Relaxed structures: R-3c TeO3(01-12) on Pnnm FeP2(010)

1 cell of TeO3(01-12) on 2 of FeP2(010), with [2-1-10] along [100]; the film is strained by +4.6% and +0.7% in the plane and −0.3% along its normal. The learned potential PET-MAD placed the film on the substrate, for up to three pairs of terminations. DFT then relaxed up to 6 Å on each side of the interface, with the rest of the substrate held and the rest of the film rigid, and the same atoms of each slab alone.

The interface (16 Fe, 36 O, 32 P and 12 Te atoms), relaxed in r2SCAN+rVV10:
96
Lattice="0 4.9182 0 -5.4215 0 0 0 0 57.6" pbc="T T F"
P -5.42 4.105 6.807
P -2.709 4.105 6.807
Fe -4.067 2.541 7.641
Fe -1.356 2.541 7.641
P -5.421 0.899 8.253
P -2.71 0.899 8.253
P -4.066 3.309 9.624
P -1.356 3.309 9.624
Fe -5.421 0.005 10.339
Fe -2.71 0.005 10.339
P -4.065 1.607 11.069
P -1.354 1.607 11.069
P -2.711 4.078 12.395
P 0 4.078 12.395
Fe -4.066 2.459 13.13
Fe -1.355 2.459 13.13
P -2.711 0.84 13.864
P 0 0.84 13.864
P -4.066 3.299 15.206
P -1.355 3.299 15.206
Fe -2.711 0 15.94
Fe 0 0 15.94
P -4.066 1.619 16.675
P -1.355 1.619 16.675
P -2.711 4.078 18.016
P 0 4.078 18.016
Fe -4.066 2.459 18.751
Fe -1.355 2.459 18.751
P -2.711 0.84 19.485
P 0 0.84 19.485
P -4.066 3.299 20.827
P -1.355 3.299 20.827
Fe -2.711 0 21.561
Fe 0 0 21.561
P -4.066 1.619 22.296
P -1.355 1.619 22.296
P -2.716 4.082 23.632
P -0.011 4.077 23.638
Fe -4.075 2.473 24.356
Fe -1.364 2.46 24.382
P -2.733 0.857 25.108
P -0.013 0.862 25.101
P -4.068 3.358 26.403
P -1.371 3.341 26.462
Fe -2.735 0.065 27.135
Fe -0.017 0.065 27.103
P -4.082 1.676 27.812
P -1.376 1.625 27.926
O -2.32 4.34 28.927
O -4.191 2.321 29.176
O -1.375 1.935 29.395
O -4.517 4.873 30.417
Te -3.02 3.716 30.512
O -1.527 4.573 31.517
Te -0.306 1.075 31.679
O -4.513 0.395 32.997
O -1.739 1.716 33.018
O -0.059 3.234 34.324
O -2.794 3.83 34.279
Te -1.702 2.293 34.805
Te -4.409 4.76 34.835
O -0.635 0.731 35.322
O -3.384 1.418 35.264
O -1.62 3.003 36.602
O -4.176 4.036 36.595
O -2.411 0.707 37.918
O -5.156 1.382 37.865
Te -1.387 2.288 38.365
Te -4.099 4.748 38.366
O -0.37 3.877 38.801
O -3.043 3.191 38.859
O -4.028 0.544 40.139
O -1.162 1.577 40.132
O -2.142 3.841 41.402
O -4.818 3.166 41.454
Te -1.085 2.289 41.903
Te -3.795 4.747 41.902
O -2.778 1.418 42.337
O -0.029 0.731 42.395
O -1.014 3.003 43.676
O -3.57 4.036 43.669
O -4.55 1.382 44.939
O -1.805 0.707 44.991
Te -0.784 2.288 45.424
Te -3.483 4.746 45.491
O -5.156 3.834 45.946
O -2.427 3.183 45.997
O -0.643 1.514 47.181
O -3.354 0.523 47.328
O -4.352 3.285 48.513
O -1.491 3.934 48.619
Te -0.533 2.299 48.88
Te -3.234 4.781 49.199
O -2.149 1.514 49.567
O -4.907 0.913 49.677
O -3.191 4.18 50.89

The strained slab of R-3c TeO3(01-12) alone (36 O and 12 Te atoms), relaxed in r2SCAN+rVV10:
48
Lattice="0 4.9182 0 -5.4215 0 0 0 0 34.56" pbc="T T F"
O -2.681 3.964 6.55
O -0.956 2.313 7.781
O -3.72 1.729 7.905
Te -2.628 3.377 8.223
Te -5.328 0.933 8.546
O -4.365 4.236 8.815
O -1.492 4.863 8.903
O -2.507 2.743 10.107
O -5.229 1.695 10.244
O -3.452 0.058 11.447
O -0.724 4.34 11.502
Te -2.386 3.418 11.924
Te -5.087 0.961 11.997
O -4.07 2.547 12.41
O -1.321 1.86 12.468
O -4.862 0.247 13.741
O -2.307 4.132 13.748
O -0.421 2.511 15.011
O -3.097 1.836 15.064
Te -4.785 0.959 15.512
Te -2.074 3.416 15.511
O -1.056 0.088 15.947
O -3.729 4.319 16.005
O -4.714 1.673 17.285
O -1.848 2.706 17.278
O -2.828 0.052 18.548
O -0.083 4.295 18.6
Te -4.481 0.957 19.047
Te -1.772 3.418 19.049
O -0.715 1.86 19.541
O -3.464 2.547 19.483
O -4.256 0.247 20.814
O -1.701 4.132 20.821
O -2.491 1.836 22.137
O -5.236 2.511 22.084
Te -4.17 0.957 22.637
Te -1.47 3.417 22.57
O -0.42 0.045 23.091
O -3.113 4.312 23.143
O -1.329 2.643 24.327
O -4.04 1.652 24.473
O -5.039 4.414 25.659
O -2.177 0.145 25.765
Te -1.22 3.428 26.026
Te -3.92 0.992 26.345
O -2.835 2.643 26.713
O -0.172 2.042 26.822
O -3.877 0.391 28.036
